Relaxed point defects in NSe (C2/c)

Each is one defect in a periodic cell, named by the atoms that it adds and removes. Nearby atoms may have rearranged, and its site needn't be the most stable one. Unless it was free, the lattice is the bulk crystal's, which may come from another functional.

One interstitial Se atom (N24Se25, charge +2), loosely relaxed in r2SCAN+rVV10:
49
Lattice="0 9.726 0 6.46 4.863 -6.117 -8.045 0 -6.2143" pbc="T T T"
Se -0.961 11.613 -11.775
N -1.813 4.907 -10.825
N 0.085 12.728 -10.817
Se -3.128 6.382 -10.667
N -1.885 10.72 -10.555
N 0.914 7.836 -10.308
Se -0.806 3.94 -9.595
Se -2.771 11.783 -9.42
Se 2.046 6.906 -9.274
Se -1.643 7.983 -8.921
Se 1.109 10.837 -8.75
Se -4.329 5.39 -8.521
N -5.585 1.825 -8.161
N -0.878 6.75 -7.93
N -2.866 8.763 -7.909
N -2.891 4.758 -7.688
N 0.094 11.835 -7.65
N 2.081 4.07 -7.646
N -4.901 6.777 -7.57
N 2.04 9.845 -7.581
N 4.032 11.777 -7.586
Se -6.46 1.079 -6.784
Se -1.877 5.861 -6.697
Se -3.735 7.801 -6.681
Se 1.055 12.85 -6.525
Se 3.015 10.826 -6.443
Se 2.099 6.814 -5.781
Se 0.176 8.746 -5.676
Se 5.145 13.478 -5.685
Se -2.737 1.799 -5.608
Se -4.708 3.812 -5.53
N -1.628 2.893 -4.728
N -3.555 4.887 -4.666
N 1.221 5.775 -4.638
N -0.792 7.713 -4.58
N 3.118 7.821 -4.637
N 1.149 9.71 -4.519
N -3.611 0.939 -4.307
N 4.24 12.732 -4.332
Se -2.479 3.957 -3.554
Se 0.203 6.708 -3.478
Se 2.129 8.703 -3.411
Se 1.387 2.742 -3.053
Se -0.671 1.054 -2.556
Se -3.393 7.912 -2.62
N 0.675 3.989 -1.978
N -1.433 2.215 -1.413
N 0.351 9.811 -1.424
Se -0.237 3.289 -0.621

One interstitial Se atom (N24Se25, charge +4), loosely relaxed in r2SCAN+rVV10:
49
Lattice="0 9.726 0 6.46 4.863 -6.117 -8.045 0 -6.2143" pbc="T T T"
Se -1.218 11.641 -11.949
N -0.148 12.679 -10.944
N -2.162 4.8 -10.7
N -1.989 10.595 -10.723
Se -1.011 13.51 -9.62
Se -2.861 11.514 -9.48
Se -1.89 7.768 -8.966
Se 0.998 10.747 -8.89
Se -3.955 6.021 -8.782
N -0.893 6.674 -7.948
N 2.202 13.684 -7.947
N -2.698 8.873 -7.841
N 2.037 9.705 -7.847
N 0.145 11.777 -7.689
N -6.14 1.597 -7.627
N -3.031 4.979 -7.479
N -4.778 7.032 -7.546
Se -4.588 2.087 -6.895
Se 3.119 10.697 -6.785
Se 1.275 12.801 -6.716
Se -3.658 8.042 -6.579
Se -1.728 6.017 -6.543
Se 5.579 8.019 -6.488
Se -4.458 4.514 -6.096
Se -7.347 0.885 -6.015
Se 0.338 8.613 -5.762
Se 2.188 6.581 -5.557
Se 4.721 13.455 -5.472
Se -1.716 11.22 -5.379
N -5.144 2.798 -5.146
N -3.36 4.985 -4.772
N -1.389 3.029 -4.686
N 1.339 9.719 -4.744
N -3.227 10.578 -4.719
N 3.237 7.667 -4.557
N -0.681 7.822 -4.504
N 1.202 5.768 -4.317
N 3.996 12.539 -4.137
Se -4.302 1.934 -3.762
Se -2.564 3.969 -3.589
Se 2.29 8.81 -3.524
Se 0.281 6.905 -3.29
Se -3.423 7.737 -2.99
Se 1.062 2.753 -2.64
Se -0.906 0.876 -2.321
N -2.405 6.714 -1.929
N 0.298 3.877 -1.518
N -1.855 2.1 -1.437
N -0.072 9.65 -1.082

One interstitial Se atom (N24Se25, charge -2), loosely relaxed in r2SCAN+rVV10:
49
Lattice="0 9.726 0 6.46 4.863 -6.117 -8.045 0 -6.2143" pbc="T T T"
N 0.098 12.553 -10.974
N -1.808 4.881 -10.863
N -1.958 10.658 -10.651
Se -0.771 13.606 -9.804
Se 1.836 6.703 -9.663
Se -2.805 11.755 -9.503
Se -2.008 7.804 -8.835
Se 1.004 10.733 -8.689
Se 2.937 12.83 -8.728
Se -3.937 5.952 -8.614
N -5.685 1.989 -8.011
N -3.018 9.018 -8.024
N -0.826 6.777 -7.882
N -2.845 4.765 -7.761
N -4.992 7.078 -7.734
N 3.996 11.823 -7.692
N 2.107 9.771 -7.649
N 1.943 3.988 -7.513
N 0.056 11.637 -7.449
Se -1.375 5.369 -6.937
Se -4.253 8.459 -6.773
Se -6.546 1.038 -6.741
Se 3.097 10.781 -6.541
Se 1.086 12.645 -6.371
Se -4.758 3.813 -5.866
Se -7.479 6.636 -5.797
Se 2.095 6.811 -5.849
Se 0.105 8.897 -5.703
Se -2.372 11.043 -5.643
Se 5.119 13.614 -5.648
Se -2.679 6.263 -4.899
N 3.189 7.818 -4.827
N 1.243 9.853 -4.682
N -1.599 2.698 -4.634
N -3.709 4.754 -4.602
N 1.186 5.867 -4.595
N -5.668 2.946 -4.509
N -0.74 7.957 -4.426
N -3.555 10.417 -4.402
N 4.203 12.735 -4.369
Se 2.302 8.826 -3.647
Se -2.603 3.607 -3.546
Se 0.355 6.936 -3.428
Se 1.244 2.937 -2.817
Se -0.667 0.971 -2.58
N 0.346 3.981 -1.671
N 0.411 9.735 -1.524
N -1.583 1.961 -1.392
Se -0.495 3.013 -0.407

One interstitial Se atom (N24Se25, charge -4), loosely relaxed in r2SCAN+rVV10:
49
Lattice="0 9.726 0 6.46 4.863 -6.117 -8.045 0 -6.2143" pbc="T T T"
Se -0.981 11.608 -11.751
N -1.959 4.945 -10.778
N 0.036 12.713 -10.764
N -1.967 10.709 -10.562
Se -0.909 4.015 -9.641
Se -2.898 11.757 -9.426
Se 1.933 5.91 -9.317
Se -1.757 7.863 -9.073
Se -3.762 5.996 -8.963
Se 0.988 10.675 -8.695
N -5.724 1.681 -8.135
N -2.78 9.013 -8.096
N -0.836 6.901 -7.923
N -4.762 7.036 -7.881
N -2.814 5.008 -7.819
N 4.077 11.398 -7.689
N 2.308 13.518 -7.68
N 1.928 9.619 -7.571
N 0.106 11.741 -7.541
Se -3.787 8.192 -6.86
Se -6.578 10.468 -6.822
Se -1.835 5.953 -6.633
Se 3.048 10.527 -6.508
Se 1.212 12.718 -6.518
Se -4.982 5.025 -5.769
Se 2.162 6.716 -5.735
Se 0.08 8.71 -5.631
Se 5.044 13.589 -5.585
Se -2.297 10.839 -5.449
Se -5.036 2.356 -5.109
N -3.35 5.368 -4.9
N -1.556 2.657 -4.836
N -5.94 3.868 -4.667
N 3.18 7.8 -4.706
N 1.157 9.712 -4.603
N 1.319 5.732 -4.484
N -0.76 7.693 -4.389
N 4.098 12.709 -4.316
N -3.18 9.879 -4.123
Se -2.453 4.025 -3.968
Se 2.211 8.743 -3.525
Se 0.34 6.732 -3.363
Se 1.277 2.828 -2.806
Se -3.302 7.552 -2.737
Se -0.857 1.126 -2.525
N 0.62 3.971 -1.587
N 0.142 9.705 -1.597
N -1.564 2.238 -1.294
Se -0.34 3.12 -0.308

One interstitial Se atom (N24Se25, charge +1, atomic moments summing to 0.7 μB), loosely relaxed in r2SCAN+rVV10:
49
Lattice="0 9.726 0 6.46 4.863 -6.117 -8.045 0 -6.2143" pbc="T T T"
Se -0.961 11.596 -11.772
N -1.878 4.862 -10.843
N 0.076 12.708 -10.799
Se -3.226 6.355 -10.666
N -1.881 10.688 -10.547
Se -0.857 3.933 -9.616
Se 2.048 6.84 -9.357
Se -2.79 11.745 -9.432
Se -1.439 8.24 -8.799
Se 1.043 10.781 -8.717
Se -4.312 5.405 -8.577
N -5.611 1.857 -8.105
N -0.784 6.864 -7.834
N -2.859 4.797 -7.74
N -2.743 8.901 -7.741
N 4.01 11.695 -7.664
N 2.093 13.746 -7.691
N -4.852 6.803 -7.633
N 1.992 9.791 -7.561
N 0.073 11.808 -7.6
Se -6.508 1.074 -6.761
Se -1.83 5.911 -6.745
Se -3.694 7.839 -6.699
Se 3.016 10.781 -6.473
Se 1.079 12.835 -6.532
Se 2.016 6.816 -5.769
Se -2.681 1.828 -5.666
Se 5.138 13.432 -5.706
Se -4.671 3.809 -5.581
Se 0.151 8.764 -5.613
N -1.61 2.909 -4.726
N 3.096 7.809 -4.672
N -3.575 4.874 -4.647
N 1.163 5.797 -4.591
N 1.186 9.737 -4.507
N -3.559 0.918 -4.403
N -0.797 7.788 -4.442
N 4.225 12.666 -4.37
N -5.526 2.909 -4.288
Se -2.495 3.944 -3.553
Se 0.221 6.761 -3.394
Se 2.17 8.718 -3.415
Se 1.371 2.784 -3.004
Se -3.438 7.823 -2.684
Se -0.653 1.044 -2.592
N 0.611 3.994 -1.926
N -1.457 2.179 -1.459
N 0.353 9.797 -1.451
Se -0.311 3.252 -0.594

One interstitial Se atom (N24Se25, charge +3, atomic moments summing to 0.7 μB), loosely relaxed in r2SCAN+rVV10:
49
Lattice="0 9.726 0 6.46 4.863 -6.117 -8.045 0 -6.2143" pbc="T T T"
Se -1.209 11.619 -11.965
N -0.13 12.647 -10.962
N -2.151 4.772 -10.696
N -1.972 10.552 -10.749
Se -1.001 13.513 -9.654
Se -2.833 11.472 -9.493
Se -1.808 7.752 -8.968
Se -3.868 5.986 -8.763
Se 0.954 10.76 -8.766
N 4.024 11.585 -7.988
N -0.818 6.692 -7.909
N -2.628 8.874 -7.864
N 2.18 13.707 -7.901
N -6.131 1.499 -7.732
N 1.983 9.731 -7.715
N -4.702 7.03 -7.556
N 0.114 11.819 -7.58
N -2.949 4.979 -7.477
Se -4.577 2.202 -7.051
Se 3.103 10.718 -6.704
Se -3.599 8.061 -6.596
Se 1.259 12.847 -6.643
Se -1.696 6.014 -6.534
Se 5.624 7.947 -6.544
Se -7.226 0.84 -6.247
Se -4.537 4.624 -5.925
Se 2.141 6.637 -5.601
Se 0.307 8.719 -5.645
Se -1.943 11.304 -5.579
Se 4.746 13.449 -5.455
N -5.11 2.902 -5.339
N -3.426 5.079 -4.657
N -1.45 2.976 -4.603
N 3.253 7.654 -4.607
N 1.385 9.75 -4.635
N -3.286 10.57 -4.57
N 1.18 5.792 -4.359
N -0.672 7.891 -4.377
N 4.014 12.484 -4.147
Se -4.375 1.95 -3.803
Se -2.583 3.926 -3.58
Se 2.37 8.775 -3.502
Se 0.323 6.905 -3.252
Se -3.463 7.732 -2.933
Se 0.994 2.634 -2.759
Se -0.98 0.826 -2.407
N 0.309 3.79 -1.622
N -1.864 2.04 -1.441
N -0.106 9.591 -1.188

One interstitial Se atom (N24Se25, charge -1, atomic moments summing to 0.7 μB), loosely relaxed in r2SCAN+rVV10:
49
Lattice="0 9.726 0 6.46 4.863 -6.117 -8.045 0 -6.2143" pbc="T T T"
N 0.059 12.528 -10.983
N -1.826 4.871 -10.863
N -2.002 10.647 -10.678
Se -0.8 13.582 -9.805
Se 1.804 6.751 -9.64
Se -2.838 11.739 -9.521
Se -2.016 7.834 -8.776
Se 1.01 10.771 -8.704
Se 2.94 12.85 -8.711
Se -3.89 5.943 -8.608
N -5.687 1.978 -7.979
N -3.066 9 -7.953
N -0.802 6.797 -7.86
N -2.801 4.755 -7.741
N -4.993 7.012 -7.721
N 2.105 9.792 -7.674
N 4.001 11.819 -7.703
N 1.965 4 -7.481
N 0.072 11.668 -7.459
Se -1.329 5.37 -6.939
Se -6.576 1.026 -6.73
Se -4.3 8.402 -6.728
Se 3.106 10.783 -6.548
Se 1.106 12.64 -6.355
Se -4.715 3.813 -5.87
Se -7.527 6.638 -5.82
Se 2.154 6.788 -5.802
Se 0.222 8.804 -5.762
Se -2.505 11.2 -5.679
Se 5.094 13.617 -5.648
Se -2.569 6.25 -4.878
N 3.209 7.806 -4.785
N 1.281 9.802 -4.707
N -1.644 2.709 -4.619
N -5.665 2.96 -4.566
N -3.676 4.751 -4.623
N 1.195 5.863 -4.594
N -3.651 0.761 -4.473
N -0.699 7.923 -4.496
N 4.174 12.737 -4.373
Se 2.299 8.805 -3.605
Se -2.625 3.637 -3.501
Se 0.36 6.926 -3.421
Se 1.275 2.949 -2.802
Se -0.659 0.982 -2.619
N 0.358 3.976 -1.658
N 0.392 9.739 -1.545
N -1.586 1.98 -1.441
Se -0.509 3.004 -0.414

One interstitial Se atom (N24Se25, charge -3, atomic moments summing to 0.7 μB), relaxed in r2SCAN+rVV10:
49
Lattice="0 9.726 0 6.46 4.863 -6.117 -8.045 0 -6.2143" pbc="T T T"
N -1.949 4.907 -10.902
N 0.056 12.653 -10.853
N 0.258 8.621 -10.77
N -1.935 10.68 -10.621
Se 0.684 6.868 -10.505
Se -0.928 3.965 -9.769
Se -2.883 11.77 -9.556
Se 2.591 6.675 -9.035
Se -3.812 5.948 -8.883
Se -1.825 7.873 -8.918
Se 0.924 10.711 -8.749
N -5.47 1.776 -8.157
N -2.825 8.936 -7.872
N 3.966 11.55 -7.897
N -4.838 6.992 -7.828
N 2.078 13.61 -7.776
N -2.875 4.973 -7.717
N -0.889 6.902 -7.741
N 1.923 9.678 -7.665
N 0.026 11.707 -7.539
Se -6.265 10.434 -6.933
Se -3.894 8.062 -6.725
Se -1.895 5.973 -6.57
Se 3.05 10.635 -6.646
Se 1.12 12.721 -6.553
Se -5.012 4.569 -5.767
Se -7.382 6.638 -5.724
Se 2.077 6.583 -5.712
Se 0.133 8.73 -5.677
Se 5.083 13.573 -5.744
Se -2.413 11.099 -5.558
N -1.531 2.828 -4.827
N 3.201 7.647 -4.798
N 1.319 9.694 -4.737
N -3.637 5.064 -4.592
N 4.123 12.693 -4.47
N 1.16 5.75 -4.407
N -0.732 7.854 -4.355
N -2.983 10.387 -3.946
Se -2.461 3.951 -3.83
Se 2.34 8.717 -3.638
Se 0.349 6.897 -3.296
Se 1.463 2.904 -2.781
Se -3.553 7.667 -2.844
Se -0.503 1.038 -2.69
N 0.496 9.633 -1.731
N 0.626 3.95 -1.591
N -1.413 2.016 -1.491
Se -0.377 3.019 -0.391

N in place of one Se atom (N25Se23, charge +1), loosely relaxed in r2SCAN+rVV10:
48
Lattice="0 9.726 0 6.46 4.863 -6.117 -8.045 0 -6.2143" pbc="T T T"
N -1.798 4.876 -10.887
N -1.774 10.704 -10.793
N 0.191 12.7 -10.755
Se -3.404 6.763 -10.605
N 0.826 7.75 -10.23
Se -0.856 3.953 -9.684
Se -2.797 11.669 -9.687
Se 2.027 6.812 -9.301
Se -2.316 8.071 -9.034
Se 0.923 10.728 -8.577
N -3.938 4.66 -8.283
N -5.568 1.961 -8.14
N -4.725 5.356 -7.935
N 3.966 11.628 -7.776
N -3.59 7.838 -7.739
N 2.086 13.691 -7.723
N 1.939 9.748 -7.463
N 0.045 11.785 -7.422
N -0.719 5.885 -7.039
Se -6.464 1.17 -6.799
N -1.646 5.45 -6.606
Se 3.049 10.77 -6.486
Se 1.156 12.812 -6.471
Se -3.292 8.517 -6.171
Se -7.215 6.82 -5.759
Se 1.979 6.82 -5.801
Se 5.259 13.548 -5.795
Se -2.77 2.045 -5.683
Se 0.082 8.749 -5.54
Se -4.87 3.923 -5.355
N 3.107 7.971 -4.81
N -1.702 3.07 -4.694
N 4.273 12.647 -4.607
N 1.281 5.813 -4.537
N 1.163 9.745 -4.492
N -3.57 1.012 -4.449
N -3.746 4.943 -4.426
N -0.741 7.747 -4.313
Se -2.584 4.003 -3.44
Se 2.193 8.786 -3.411
Se 0.322 6.739 -3.317
Se 1.417 2.881 -3.04
Se -3.557 7.718 -2.75
Se -0.616 1.117 -2.634
N 0.608 4.052 -1.962
N -1.419 2.201 -1.472
N 0.439 9.872 -1.523
Se -0.279 3.296 -0.613

N in place of one Se atom (N25Se23, charge -1), loosely relaxed in r2SCAN+rVV10:
48
Lattice="0 9.726 0 6.46 4.863 -6.117 -8.045 0 -6.2143" pbc="T T T"
Se -1.057 11.534 -11.91
N 0.014 12.53 -10.878
N -1.9 4.828 -10.796
N -2.023 10.615 -10.719
Se -0.9 13.539 -9.706
Se 1.932 6.85 -9.557
Se -2.918 11.647 -9.557
Se -1.995 7.745 -8.964
Se -3.789 5.955 -8.739
Se 0.925 10.677 -8.745
N -2.923 8.945 -8.056
N -5.639 1.945 -7.912
N -4.861 6.992 -7.779
N 3.944 11.571 -7.84
N 2.06 13.632 -7.826
N -0.934 6.645 -7.699
N 1.912 9.698 -7.618
N 0.015 11.727 -7.599
N -2.591 5.023 -7.541
N -1.485 5.604 -7.235
Se -6.541 1.005 -6.671
Se -3.983 8.234 -6.697
Se 2.984 10.708 -6.584
Se 1.09 12.757 -6.606
Se 5.991 7.851 -6.473
Se -2.613 1.865 -5.733
Se -4.475 3.939 -5.73
Se 1.993 6.681 -5.714
Se 0.013 8.629 -5.611
Se 5.053 13.586 -5.633
N 3.096 7.756 -4.818
N -1.561 2.846 -4.669
N 1.127 9.684 -4.668
N -3.615 0.936 -4.577
N -5.491 3.009 -4.554
N -3.459 4.897 -4.614
N 1.15 5.765 -4.433
N 4.112 12.67 -4.407
N -0.826 7.756 -4.29
Se 2.234 8.749 -3.592
Se -2.472 3.889 -3.526
Se 0.311 6.837 -3.268
Se -3.526 7.683 -2.841
Se 1.334 2.931 -2.737
Se -0.635 0.987 -2.561
N 0.436 3.952 -1.572
N 0.416 9.735 -1.483
N -1.545 1.978 -1.375

N in place of one Se atom (N25Se23, charge +2, atomic moments summing to 0.7 μB), loosely relaxed in r2SCAN+rVV10:
48
Lattice="0 9.726 0 6.46 4.863 -6.117 -8.045 0 -6.2143" pbc="T T T"
Se -1.012 11.657 -11.851
N -1.605 4.983 -10.912
N 0.14 12.665 -10.878
N -1.997 10.844 -10.636
N 0.839 7.734 -10.356
Se -2.838 6.384 -10.322
Se -0.694 13.662 -9.672
Se -2.856 11.952 -9.52
Se 1.938 6.809 -9.28
Se -1.61 8.13 -9.092
Se 1.113 10.817 -8.73
N -4.7 5.187 -8.257
N -5.62 1.929 -8.211
N -5.234 6.077 -7.852
N -2.581 8.404 -7.705
N 0.106 11.848 -7.653
N 2.112 13.78 -7.664
N 4.047 11.771 -7.574
N 2.045 9.843 -7.548
N -1.872 5.018 -6.894
N -1.018 5.732 -6.857
Se -6.447 1.134 -6.834
Se -3.744 8.396 -6.491
Se 1.088 12.844 -6.529
Se 3.015 10.84 -6.423
Se 5.219 13.643 -5.793
Se 2.153 6.702 -5.695
Se -2.748 1.795 -5.565
Se 0.167 8.674 -5.645
Se -4.737 3.816 -5.488
N -1.688 2.849 -4.605
N 1.207 5.714 -4.564
N 3.135 7.762 -4.612
N -3.632 4.827 -4.534
N -0.79 7.708 -4.493
N 1.174 9.671 -4.534
N 4.269 12.967 -4.444
N -3.675 0.876 -4.327
Se -2.571 3.891 -3.436
Se 0.193 6.664 -3.434
Se 2.158 8.665 -3.413
Se 1.303 2.821 -3.075
Se -0.647 0.992 -2.61
Se -3.364 7.887 -2.633
N 0.501 3.979 -1.979
N 0.421 9.794 -1.478
N -1.475 2.063 -1.424
Se -0.349 3.205 -0.62

Se in place of one N atom (N23Se25, charge +1), loosely relaxed in r2SCAN+rVV10:
48
Lattice="0 9.726 0 6.46 4.863 -6.117 -8.045 0 -6.2143" pbc="T T T"
Se -1.159 11.553 -11.969
N -0.064 12.528 -10.941
N -1.978 4.82 -10.765
N -2.095 10.605 -10.779
Se -0.948 13.495 -9.723
Se -2.959 11.632 -9.587
Se -2.196 7.816 -9.24
Se 0.979 10.684 -8.772
Se -3.93 5.788 -8.725
Se -0.492 6.685 -8.119
N -5.682 1.92 -7.865
N -2.818 8.805 -7.903
N 4.006 11.642 -7.896
N 2.06 13.664 -7.791
N 2.035 9.7 -7.699
N -2.883 4.849 -7.616
N -4.787 6.85 -7.566
N 0.082 11.684 -7.585
Se 3.09 10.712 -6.654
Se -6.657 1.049 -6.629
Se -3.744 7.932 -6.639
Se 1.152 12.712 -6.579
Se -1.97 5.788 -6.392
Se -2.611 1.847 -5.806
Se -4.594 3.81 -5.73
Se 0.251 8.701 -5.666
Se 2.213 6.658 -5.634
Se 4.989 13.598 -5.635
N -1.518 2.921 -4.875
N -3.464 4.877 -4.775
N 3.216 7.696 -4.572
N 1.281 9.697 -4.59
N -3.466 0.954 -4.521
N 1.217 5.732 -4.472
N -0.724 7.76 -4.481
N -5.407 2.976 -4.371
N 4.053 12.668 -4.406
Se -2.382 3.922 -3.663
Se 0.274 6.777 -3.357
Se 2.24 8.714 -3.446
Se -4.248 2.047 -3.343
Se 1.371 2.888 -2.793
Se -3.508 7.767 -2.838
Se -0.624 0.997 -2.629
N 0.461 3.981 -1.699
N -1.574 2.055 -1.525
N 0.34 9.761 -1.465
Se -0.546 3.107 -0.508

Se in place of one N atom (N23Se25, charge -1), loosely relaxed in r2SCAN+rVV10:
48
Lattice="0 9.726 0 6.46 4.863 -6.117 -8.045 0 -6.2143" pbc="T T T"
N -1.865 5.024 -10.871
N 0.255 12.481 -10.87
N 0.788 7.811 -10.455
Se -2.009 10.314 -10.524
Se -0.717 13.705 -10.013
Se 1.859 6.835 -9.402
Se -2.893 12.17 -9.294
Se -1.959 7.467 -9.068
Se -4.066 5.797 -8.673
Se 0.986 10.74 -8.726
N -5.687 1.931 -8.021
N -2.698 8.687 -7.958
N -0.923 6.547 -7.934
N 4.023 11.653 -7.917
N 2.097 13.697 -7.823
N -3.06 4.804 -7.558
N 2.021 9.778 -7.611
N -4.839 6.959 -7.536
N 0.08 11.743 -7.538
Se -6.641 1.006 -6.803
Se -1.869 5.763 -6.623
Se -3.651 7.963 -6.641
Se 3.133 10.79 -6.62
Se 1.147 12.811 -6.594
Se -6.981 6.484 -5.965
Se 0.258 8.637 -5.77
Se -2.838 1.793 -5.694
Se 2.252 6.602 -5.674
Se -4.774 3.839 -5.622
Se 4.76 4.223 -5.533
N -1.725 2.826 -4.736
N 3.248 7.726 -4.698
N 1.27 9.696 -4.706
N -3.65 4.831 -4.624
N 1.25 5.745 -4.467
N -0.705 7.779 -4.499
N -3.741 0.895 -4.429
N 4.026 3.382 -4.038
Se 2.291 8.751 -3.578
Se -2.604 3.851 -3.547
Se 0.314 6.83 -3.38
Se 1.343 2.932 -2.885
Se -3.507 7.752 -2.858
Se -0.649 0.998 -2.766
N 0.415 3.96 -1.737
N -1.591 1.994 -1.586
N 0.329 9.743 -1.628
Se -0.541 3.005 -0.558

Se in place of one N atom (N23Se25, charge -3), loosely relaxed in r2SCAN+rVV10:
48
Lattice="0 9.726 0 6.46 4.863 -6.117 -8.045 0 -6.2143" pbc="T T T"
N -1.741 5.09 -10.807
Se -1.926 10.267 -10.398
Se -0.532 13.844 -9.852
Se 1.606 6.498 -9.592
Se -3.1 12.036 -9.262
Se -2.047 7.476 -9.059
Se 1.113 10.852 -8.765
Se -4.101 5.736 -8.663
N -5.76 1.918 -8.006
N -2.826 8.691 -7.962
N -0.999 6.582 -7.91
N 4.169 11.715 -7.792
N 2.261 13.779 -7.707
N -3.074 4.745 -7.575
N -4.922 6.897 -7.572
N 2.111 9.852 -7.645
N 0.211 11.856 -7.571
Se -6.69 0.966 -6.759
Se -1.906 5.717 -6.614
Se -3.804 7.973 -6.649
Se 3.206 10.798 -6.582
Se 1.269 12.838 -6.538
Se -7.09 6.656 -5.813
Se 0.28 8.636 -5.832
Se -2.82 1.787 -5.74
Se -4.819 3.761 -5.66
Se 2.478 6.536 -5.631
Se 4.881 4.304 -5.425
N -1.775 2.854 -4.763
N -6.087 7.731 -4.736
N 3.338 7.786 -4.656
N 1.255 9.723 -4.735
N -3.756 0.765 -4.622
N -3.745 4.763 -4.634
N -5.787 2.765 -4.523
N -0.658 7.741 -4.546
N 1.403 5.736 -4.436
N 3.967 3.229 -4.219
Se 2.294 8.801 -3.609
Se -2.714 3.779 -3.495
Se 0.392 6.828 -3.428
Se 1.292 2.912 -2.885
Se -0.734 1.001 -2.729
Se -3.295 7.867 -2.747
N 0.337 4.01 -1.823
N -1.7 2.05 -1.623
N 0.254 9.74 -1.611
Se -0.67 3.142 -0.612

Se in place of one N atom (N23Se25, charge +4, atomic moments summing to 0.7 μB), loosely relaxed in r2SCAN+rVV10:
48
Lattice="0 9.726 0 6.46 4.863 -6.117 -8.045 0 -6.2143" pbc="T T T"
Se -1.147 11.742 -11.838
Se -1.542 5.814 -11.005
N -2.243 10.827 -10.803
N -0.049 12.589 -10.686
Se -3.043 11.795 -9.556
Se 1.993 6.749 -9.453
Se -0.74 13.14 -9.141
Se 1.227 10.759 -9.044
Se -1.582 8.153 -8.69
Se -4.26 5.672 -8.566
N 0.092 11.875 -7.942
N 2.096 13.785 -7.866
N -5.691 1.785 -7.78
N -0.892 6.802 -7.812
N -2.924 4.903 -7.708
N -2.833 8.859 -7.673
N 1.921 9.868 -7.705
N 3.99 11.76 -7.694
N -4.866 6.937 -7.49
Se -6.411 10.141 -6.93
Se 1.114 12.909 -6.695
Se -1.892 5.898 -6.598
Se 5.545 7.909 -6.601
Se 2.957 10.837 -6.586
Se -3.693 7.836 -6.473
Se 1.992 6.711 -5.92
Se -2.699 1.767 -5.735
Se -4.704 3.696 -5.693
Se 0.163 8.776 -5.689
Se 5.009 13.785 -5.705
N 3.174 7.661 -4.952
N -1.622 2.843 -4.773
N -3.626 4.794 -4.727
N 1.119 5.768 -4.68
N 1.306 9.736 -4.682
N -3.584 0.84 -4.491
N -5.571 2.815 -4.405
N -0.735 7.855 -4.431
N 4.195 3.389 -4.284
Se 2.389 8.672 -3.709
Se -2.543 3.858 -3.624
Se 0.333 6.799 -3.443
Se -3.317 7.891 -2.792
Se -0.595 10.714 -2.769
Se 1.306 2.825 -2.592
N 0.306 9.564 -1.735
N -1.625 1.876 -1.564
N 0.436 3.773 -1.331

Se in place of one N atom (N23Se25, charge -2, atomic moments summing to 0.7 μB), loosely relaxed in r2SCAN+rVV10:
48
Lattice="0 9.726 0 6.46 4.863 -6.117 -8.045 0 -6.2143" pbc="T T T"
N -1.818 5.017 -10.811
N 0.231 12.431 -10.8
N 0.764 7.767 -10.463
Se -2.008 10.253 -10.451
Se -0.727 13.665 -9.92
Se 1.835 6.803 -9.405
Se -2.952 12.148 -9.308
Se -1.998 7.485 -9.036
Se -4.071 5.785 -8.671
Se 1.061 10.772 -8.732
N -5.687 1.894 -8.061
N -2.784 8.715 -7.964
N -0.954 6.585 -7.891
N 4.113 11.665 -7.913
N 2.18 13.725 -7.781
N -3.06 4.804 -7.552
N -4.902 6.938 -7.575
N 2.1 9.782 -7.643
N 0.169 11.769 -7.53
Se -6.585 0.939 -6.784
Se -3.791 8.019 -6.661
Se -1.9 5.78 -6.579
Se 3.233 10.75 -6.637
Se 1.239 12.811 -6.554
Se -7.027 6.448 -5.897
Se 0.277 8.648 -5.803
Se -2.866 1.756 -5.695
Se 2.336 6.617 -5.681
Se -4.804 3.805 -5.635
Se 4.829 4.266 -5.54
N -1.766 2.805 -4.755
N 3.293 7.765 -4.694
N 1.283 9.712 -4.738
N -3.689 4.793 -4.634
N 1.318 5.762 -4.486
N -0.67 7.769 -4.532
N -3.763 0.853 -4.43
N 4.031 3.37 -4.106
Se 2.293 8.779 -3.592
Se -2.642 3.812 -3.548
Se 0.366 6.839 -3.408
Se 1.3 2.898 -2.881
Se -3.414 7.798 -2.825
Se -0.677 0.987 -2.705
N 0.342 4.013 -1.855
N -1.676 2.054 -1.656
N 0.315 9.704 -1.61
Se -0.719 3.203 -0.621
